Relaxed surfaces of Hf2ON2 (P1)

Miller indices refer to the conventional cell with roughly a = 8.7 Å, b = 8.7 Å, c = 8.7 Å, alpha = 109.3°, beta = 109.5°, gamma = 109.4°. A slab's termination, or an adsorbate's site, needn't be the most stable one. Unless it was free, the lattice is the bulk crystal's, which may come from another functional.

A (100) slab (32 Hf, 32 N and 16 O atoms), relaxed in r2SCAN with the first 32 atoms held:
80
Lattice="8.6985 0 0 -2.8798 8.2177 0 0 0 28.0495" pbc="T T F"
Hf 6.224 2.777 11.307
O -0.339 2.168 11.447
N 0.736 4.741 11.379
N 2.49 0.673 11.468
Hf 2.923 4.589 11.523
N 5.383 1.416 12.749
Hf 5.89 5.676 12.834
N 5.277 7.843 12.809
N 2.43 3.18 13.023
Hf 0.271 3.569 13.046
Hf 3.219 7.709 13.12
Hf 3.344 1.313 13.236
N 6.844 3.787 13.169
O 1.031 7.347 13.322
O 3.765 5.577 13.446
Hf 6.271 2.337 14.603
N 0.88 4.802 14.671
N -1.983 6.319 14.694
O -0.19 2.21 14.762
Hf 0.053 0.066 14.854
O 2.149 0.589 14.888
Hf 2.896 4.219 14.861
N 6.574 0.235 15.003
O 4.189 2.473 15.022
Hf 0.076 6.671 15.148
O 3.904 5.475 16.274
N 6.567 3.415 16.385
Hf 0.078 3.684 16.383
N 1.295 7.757 16.539
Hf 6.144 5.557 16.638
Hf 3.164 1.419 16.733
N 2.15 3.351 16.689
O -1.47 6.939 7.371
N 6.837 0.833 7.582
N 3.684 2.239 7.595
Hf 0.506 6.343 7.649
O 2.581 6.395 7.6
Hf 0.019 0.129 7.907
Hf 2.955 4.127 7.924
N 0.78 4.41 7.941
Hf 5.766 2.513 8.096
O 4.918 4.648 8.053
O 0.963 1.384 9.132
Hf 3.016 7.758 9.098
N 0.743 7.455 9.293
Hf 3.197 1.401 9.444
N 7.049 3.622 9.453
N 5.101 7.42 9.51
Hf 5.998 5.407 9.621
Hf 0.419 3.438 9.733
N 5.266 1.489 9.801
N 2.655 3.476 9.817
Hf 0.472 0.171 11.115
O 2.707 6.749 11.128
N 5.016 4.515 11.155
N -1.621 6.399 11.229
Hf 0.428 6.849 11.278
Hf 3.419 7.518 16.829
N 5.599 7.646 16.892
N -0.46 5.627 16.969
Hf 3.329 4.263 18.222
N 2.114 0.437 18.305
N 4.179 2.315 18.291
O -0.232 2.687 18.267
Hf 6.202 2.767 18.384
N 6.581 0.627 18.526
N 5.426 4.792 18.521
Hf 0.44 6.907 18.519
O 2.564 6.315 18.564
Hf 0.019 0.38 18.861
N -0.446 5.529 19.825
Hf 2.879 1.546 19.855
N 2.32 3.733 19.885
Hf 0.302 3.527 20.024
Hf 3.15 7.594 19.985
Hf 6.314 5.353 20.212
N 5.227 7.174 20.244
N 1.219 8.171 20.265
O 6.787 3.304 20.387
O 0.832 1.553 20.454

A (010) slab (32 Hf, 32 N and 16 O atoms), relaxed in r2SCAN with the first 33 atoms held:
80
Lattice="8.6824 0 0 2.9009 8.2102 0 0 0 27.9881" pbc="T T F"
N 0.528 1.493 11.291
Hf 2.596 1.773 11.402
Hf 8.442 5.962 11.444
O 4.792 2.196 11.488
N 10.611 5.686 11.604
Hf 11.124 7.82 11.574
N 7.838 3.893 11.708
Hf 5.337 0.622 12.936
N 2.043 3.115 13.047
O 4.879 4.608 13
N 3.146 0.559 13.062
Hf 8.674 2.602 13.109
Hf 5.827 6.693 13.178
O 3.698 7.104 13.246
O 7.468 0.787 13.349
N 7.993 6.788 13.332
Hf 2.791 5.04 13.365
Hf 2.905 1.934 14.64
N 7.713 3.744 14.623
N 5.055 1.781 14.688
N 10.349 6.049 14.822
O 0.821 1.616 15.038
Hf 5.662 3.857 14.986
Hf 11.318 7.884 15.041
Hf 8.251 5.723 15.185
N 6.05 5.956 15.179
O 3.427 3.951 15.278
O 3.136 0.948 16.528
Hf 8.25 2.705 16.502
N 7.417 0.616 16.61
N 3.67 6.942 16.579
Hf 5.408 1.113 16.704
Hf 2.457 5.161 16.736
N 4.83 7.855 7.515
N 10.726 5.884 7.593
O 6.742 5.572 7.744
N 4.387 2.204 7.756
Hf 8.755 6.144 7.791
Hf 2.867 7.958 7.898
Hf 5.554 3.808 8.03
Hf 2.471 1.549 8.132
N 8.973 1.791 8.132
O 9.052 8.013 8.178
Hf 5.395 6.825 9.231
Hf 5.315 1.11 9.52
N 6.548 2.859 9.461
N 4.579 4.78 9.477
O 8.923 5.12 9.476
Hf 2.536 5.228 9.537
N 3.336 7.231 9.75
N 3.269 0.552 9.771
Hf 8.656 2.88 9.811
O 2.146 3.139 9.782
Hf 5.823 4.078 11.137
N 9.097 8.044 11.054
N 6.309 6.166 11.17
O 7.93 7.208 16.808
N 6.189 3.147 16.929
N 9.103 4.646 16.932
Hf 5.759 7.037 16.931
N 9.236 2.003 18.248
N 3.3 3.835 18.248
Hf 2.889 8.11 18.217
N 6.335 5.58 18.453
Hf 2.664 1.756 18.643
O 10.613 6.271 18.628
N 4.84 1.514 18.701
Hf 8.496 5.866 18.671
Hf 5.395 3.659 18.779
N 4.925 7.939 18.88
O 7.704 0.487 20.014
Hf 2.493 4.533 19.994
N 9.045 4.523 20.028
Hf 8.751 2.574 20.13
Hf 5.784 6.615 20.076
Hf 5.784 0.83 20.294
N 7.745 7.239 20.284
O 6.508 2.857 20.36
N 2.138 2.534 20.485
O 4.401 5.143 20.53

A (001) slab (32 Hf, 32 N and 16 O atoms), relaxed in r2SCAN with the first 34 atoms held:
80
Lattice="8.6824 0 0 -2.889 8.2047 0 0 0 28.0394" pbc="T T F"
N 3.658 2.093 11.243
Hf -0.11 6.563 11.299
N 6.038 0.387 11.404
Hf 5.712 2.499 11.373
N 4.937 4.556 11.473
O 1.978 6.032 11.493
Hf 8.239 0.278 11.609
O 1.891 3.522 12.836
N -0.858 5.332 12.812
Hf 2.445 1.345 12.867
N 4.812 7.012 13.048
Hf 2.761 7.384 13.131
Hf -0.305 3.238 13.161
O 0.526 7.684 13.194
N 6.309 3.002 13.348
Hf 5.773 5.132 13.288
N 0.4 1.232 13.412
Hf 0.004 6.129 14.628
N 6.181 0.458 14.704
N 3.298 1.959 14.69
N 2.155 6.095 14.785
Hf 2.437 3.998 14.922
Hf 5.349 8.128 14.883
N 0.245 4.077 15.039
O 4.567 4.439 14.983
Hf 5.322 2.313 15.124
O -2.08 6.317 15.102
N 0.502 1.131 16.366
O 0.236 7.279 16.421
Hf 2.507 7.513 16.366
O 6.578 3.409 16.575
Hf 2.64 1.278 16.673
Hf 5.516 5.355 16.789
N 4.516 7.185 16.75
N 0.575 4.705 7.615
N 6.109 6.082 7.588
Hf 5.834 1.879 7.717
N 7.862 1.981 7.659
O 3.744 2.337 7.783
Hf 5.378 8.044 7.931
Hf 2.437 3.965 7.964
N 3.146 8.17 7.973
O 1.619 0.211 8.075
Hf -0.56 6.344 8.081
Hf -0.363 3.374 9.083
N 3.385 5.189 9.211
O 6.026 3.093 9.344
Hf 5.531 5.335 9.448
O 0.801 7.473 9.484
Hf 2.647 1.146 9.586
N 1.654 3.031 9.573
N -1.017 5.378 9.826
Hf 2.904 7.222 9.768
N 5.082 7.357 9.826
N 1.67 0.134 11.144
O -0.718 2.455 11.13
Hf 2.932 4.109 11.07
Hf 0.061 3.137 16.858
N 2.208 3.337 16.923
N 4.817 1.28 16.994
Hf 8.664 0.005 18.185
N -2.128 6.234 18.329
O 2.112 6.586 18.292
N 4.587 4.248 18.402
Hf 5.617 2.41 18.465
N 2.066 0.475 18.559
N 0.287 4.492 18.578
Hf -0.081 6.642 18.563
O 7.717 1.998 18.694
Hf 2.468 4.28 19.018
Hf 5.271 5.482 19.947
O 4.715 7.622 19.853
N 4.895 1.292 19.977
Hf -0.268 3.325 20.059
Hf 2.581 7.309 20.121
Hf 2.933 1.023 20.293
N 1.711 2.822 20.334
N 3.297 5.441 20.532
N 0.496 7.198 20.467
O 6.652 4.168 20.621

A (011) slab (48 Hf, 48 N and 24 O atoms), relaxed in r2SCAN with the first 56 atoms held:
120
Lattice="8.6824 0 0 0.0119 14.1981 0 0 0 29.3128" pbc="T T F"
N 4.937 0.136 11.716
N 0.412 10.486 11.724
Hf 8.25 8.616 12.339
O 1.903 12.755 12.376
O 1.978 1.403 12.474
N 6.193 9.168 12.453
Hf 8.39 12.346 12.514
Hf 8.573 1.96 12.573
Hf 8.417 5.261 12.595
N 6.321 12.049 12.558
O 3.136 7.109 13.243
N 3.31 10.473 13.194
N 7.825 0.135 13.264
N 7.448 3.564 13.328
Hf 5.408 7.34 13.313
N 7.417 6.862 13.48
Hf 5.785 13.921 13.575
N 3.149 3.662 13.682
Hf 5.334 10.561 13.748
Hf 5.35 3.464 13.804
N 0.514 8.916 14.228
N 4.812 1.47 14.311
N 0.769 5.217 14.399
Hf 2.448 12.12 14.419
O 5.041 5.558 14.49
Hf 2.761 1.749 14.569
Hf 2.652 8.889 14.568
N 0.257 12.129 14.559
Hf 2.823 5.503 14.715
O 4.579 12.471 14.693
O 0.526 1.977 14.774
N 4.821 8.731 14.844
Hf 8.685 7.091 15.232
Hf 0.016 14.111 15.234
Hf 8.238 3.755 15.429
N 2.166 14.002 15.353
O 6.59 10.781 15.553
Hf 0.037 10.391 15.7
O 6.615 14.035 15.738
N 6.194 3.384 15.843
N 2.048 7.232 15.835
N 2.203 10.551 15.786
Hf 5.349 1.514 16.458
O 7.684 5.653 16.495
N 3.292 2.066 16.572
Hf 5.489 5.244 16.633
O 7.771 8.498 16.593
N 3.42 4.947 16.677
Hf 5.684 9.056 16.692
Hf 5.528 12.356 16.714
N 0.409 3.371 17.313
O 0.236 0.007 17.362
Hf 2.507 0.237 17.432
N 4.936 7.23 17.383
N 4.559 10.659 17.447
N 4.528 13.958 17.599
O 2.836 14.051 7.247
Hf 2.201 1.347 8.363
N 0.292 2.049 8.401
Hf 2.517 12.506 8.567
N 6.086 3.437 9.146
N 1.436 10.925 9.109
O 6.119 0.027 9.176
Hf 8.129 0.372 9.372
N 1.515 14.018 9.54
Hf 8.037 3.442 9.674
N 6.095 10.748 9.678
Hf 8.222 10.509 9.824
N 3.322 1.845 10.019
N 3.627 12.321 10.229
Hf 5.428 1.791 10.274
N 7.7 8.587 10.269
Hf 5.354 4.929 10.439
N 3.178 5.104 10.468
Hf 5.738 8.873 10.495
Hf 5.756 12.568 10.518
O 7.943 12.748 10.476
O 3.278 8.931 10.59
N 7.609 1.726 10.776
O 7.403 5.146 10.773
Hf 2.457 10.719 11.102
Hf 2.886 6.988 11.202
Hf 2.926 14.172 11.204
N 5.064 6.914 11.315
Hf 2.881 3.376 11.502
O 0.787 3.638 11.474
N 5.047 3.373 11.715
O 0.914 6.963 11.825
Hf 2.745 6.813 17.62
Hf 2.464 3.535 17.896
Hf 2.407 10.428 17.947
N 0.242 10.739 17.863
N 6.332 1.779 18.332
N 1.814 8.515 18.43
Hf 8.521 8.758 18.52
N 6.573 12.322 18.515
Hf 8.263 4.995 18.553
O 1.598 5.441 18.638
O 2.15 12.648 18.603
Hf 8.454 1.848 18.703
N 5.926 5.008 18.717
Hf 8.605 12.591 18.792
N 1.933 1.576 18.979
Hf 5.872 6.988 19.247
N 7.805 6.95 19.239
O 6.287 9.158 19.198
Hf 5.215 10.88 19.416
Hf 5.792 14.13 19.364
Hf 5.826 3.177 19.662
O 3.596 3.569 19.769
N 7.863 3.42 19.921
N 7.863 0.162 20.042
N 3.305 10.544 19.958
Hf 2.685 12.365 20.516
O 4.736 12.763 20.505
O 4.865 1.407 20.626
Hf 2.921 1.809 20.645
N 0.574 12.075 20.797
N 2.039 0.147 21.589
Hf 0.167 13.752 21.65

A (01-1) slab (32 Hf, 32 N and 16 O atoms), relaxed in r2SCAN with the first 31 atoms held:
80
Lattice="8.6824 0 0 -2.8925 8.238 0 0 0 28.032" pbc="T T F"
N 1.663 6.026 11.341
N 6.046 5.672 11.439
Hf 2.453 3.925 11.534
O 3.695 7.92 11.461
N 6.318 2.678 12.727
N 0.253 0.677 12.808
Hf 2.445 0.817 12.799
Hf -0.296 2.722 13.024
N 3.666 4.956 12.995
Hf 2.632 6.76 13.037
O 4.576 0.543 13.15
Hf 5.72 4.64 13.282
O -0.744 4.866 13.336
O 1.899 2.86 13.433
Hf 5.781 1.663 14.599
N 1.632 5.876 14.64
O 3.719 7.738 14.715
N -0.729 8.123 14.682
Hf 0.013 0.004 14.79
Hf 2.901 4.124 14.87
O 6.034 6.113 14.887
N 7.833 1.974 15.011
N 4.946 3.522 15.011
Hf -0.377 6.044 15.117
N 4.82 0.928 16.347
O 1.986 2.764 16.278
Hf 2.465 7.018 16.392
N -0.964 4.514 16.509
Hf 2.769 0.67 16.627
Hf 5.549 4.79 16.667
N 3.411 5.13 16.694
N 7.357 1.569 7.594
N 4.962 4.101 7.598
O 0.772 3.738 7.658
Hf 0.082 5.79 7.685
N -0.929 7.622 7.774
Hf 2.945 4.135 7.932
Hf 8.644 0.012 7.95
N 2.021 6.08 7.979
Hf 5.423 2.029 8.087
O 3.145 2.148 8.124
Hf -0.403 2.883 9.145
O 4.862 6.893 9.155
N -0.92 5.079 9.275
N 4.823 0.423 9.42
Hf 2.694 0.632 9.41
Hf 5.675 4.826 9.441
N 0.528 0.996 9.59
Hf 2.766 6.834 9.733
N 6.169 2.831 9.809
O 3.472 4.61 9.834
Hf 5.858 7.752 11.11
Hf 5.304 1.507 11.243
N 3.313 2.044 11.186
N 0.403 3.483 11.151
Hf -0.419 5.546 11.264
N -0.693 7.686 11.25
Hf -0.087 2.65 16.779
O 0.548 0.446 16.902
N 0.409 6.9 16.954
Hf 2.981 3.72 18.229
N 5.09 3.562 18.295
N 3.32 7.644 18.267
Hf 5.354 1.439 18.378
Hf -0.392 5.689 18.36
N 6.242 6.138 18.371
N 3.153 1.532 18.519
N 7.492 1.879 18.464
O 0.75 3.847 18.638
Hf 5.432 8.07 18.862
N 3.187 4.849 19.88
Hf 5.339 4.996 19.872
N 0.474 6.817 19.878
Hf -0.256 2.737 19.972
Hf 2.68 6.859 20.008
Hf 2.898 0.495 20.207
N 0.808 0.986 20.254
O 4.97 0.746 20.397
O 4.72 6.953 20.497
O 7.008 4.071 20.564
